Relaxed crystal structures

CrTiVO6 (P42nm), relaxed in r2SCAN+U:
{"group": "P4_2nm", "cell": {"a": 4.545, "c": 8.716}, "sites": [["Cr", "2a", 0, 0, 0], ["Ti", "2a", 0, 0, 0.3275], ["V", "2a", 0, 0, 0.6636], ["O", "4c", 0.1932, 0.1932, 0.511], ["O", "4c", 0.2019, 0.2019, 0.1706], ["O", "4c", 0.1927, 0.1927, 0.8279]]}

CrTiVO6 (Pc), relaxed in r2SCAN+U:
{"group": "Pn", "cell": {"a": 4.568, "b": 4.57, "c": 8.746, "beta": 89.97}, "sites": [["Cr", "2a", 0, 0.2418, 0], ["Ti", "2a", -0.0072, 0.2009, 0.3304], ["V", "2a", -0.0006, 0.3002, 0.6654], ["O", "2a", 0.1882, 0.4474, 0.5088], ["O", "2a", 0.8059, 0.0588, 0.5063], ["O", "2a", 0.2016, 0.4477, 0.1689], ["O", "2a", 0.7999, 0.0436, 0.1673], ["O", "2a", 0.1894, 0.4432, 0.8244], ["O", "2a", 0.8078, 0.0588, 0.8273]]}

MnCrVO6 (P-421m), relaxed in r2SCAN+U:
{"group": "P-42_1m", "cell": {"a": 4.465, "c": 8.641}, "sites": [["Cr", "2c", 0, 0.5, 0.0871], ["Mn", "2c", 0, 0.5, 0.4184], ["V", "2c", 0, 0.5, 0.7551], ["O", "4e", 0.1981, 0.6981, 0.2573], ["O", "4e", 0.1953, 0.6953, 0.5842], ["O", "4e", 0.1942, 0.6942, 0.9067]]}

BiCrMoO6 (Pna21), relaxed in r2SCAN+U:
{"group": "Pna2_1", "cell": {"a": 11.014, "b": 5.316, "c": 7.436}, "sites": [["Bi", "4a", 0.0345, 0.4376, 0.25], ["Cr", "4a", 0.1304, 0.9525, 0.9981], ["Mo", "4a", 0.3494, 0.4447, -0.0011], ["O", "4a", 0.976, 0.7728, 0.0368], ["O", "4a", 0.5211, 0.2634, 0.9654], ["O", "4a", 0.2232, 0.6388, 0.0563], ["O", "4a", 0.2813, 0.1451, 0.9455], ["O", "4a", 0.1406, 0.0462, 0.2569], ["O", "4a", 0.1211, 0.836, 0.7476]]}

MnCrVO6 (P-1), relaxed in r2SCAN+U:
{"group": "P-1", "cell": {"a": 4.987, "b": 7.471, "c": 5.876, "alpha": 78.78, "beta": 90.03, "gamma": 71.6}, "sites": [["Cr", "2i", 0.1671, 0.3285, 0.918], ["Mn", "2i", 0.1637, 0.3344, 0.4147], ["V", "2i", 0.2343, 0.9043, 0.2805], ["O", "2i", 0.4259, 0.8276, 0.0698], ["O", "2i", 0.4426, 0.8184, 0.5251], ["O", "2i", 0.1144, 0.1634, 0.2172], ["O", "2i", 0.9374, 0.8185, 0.3032], ["O", "2i", 0.2141, 0.483, 0.1364], ["O", "2i", 0.2066, 0.4901, 0.6222]]}

MnCrVO6 (P21), relaxed in r2SCAN+U:
{"group": "P2_1", "cell": {"a": 4.482, "b": 4.501, "c": 8.64, "beta": 89.8}, "sites": [["V", "2a", 0.2503, 0.05, 0.0895], ["Mn", "2a", 0.2491, -0.0051, 0.4222], ["Cr", "2a", 0.2409, 0.0111, 0.7477], ["O", "2a", 0.4464, 0.1965, 0.2468], ["O", "2a", 0.0633, 0.8151, 0.2447], ["O", "2a", 0.4486, 0.1995, 0.5801], ["O", "2a", 0.0496, 0.8036, 0.5799], ["O", "2a", 0.4422, 0.1948, 0.9269], ["O", "2a", 0.0458, 0.8081, 0.9223]]}

MnCrVO6 (P-421m), relaxed in HSEsol:
{"group": "P-42_1m", "cell": {"a": 4.416, "c": 8.521}, "sites": [["Cr", "2c", 0, 0.5, 0.088], ["Mn", "2c", 0, 0.5, 0.4191], ["V", "2c", 0, 0.5, 0.7558], ["O", "4e", 0.1989, 0.6989, 0.2586], ["O", "4e", 0.1954, 0.6954, 0.5839], ["O", "4e", 0.1935, 0.6935, 0.9057]]}
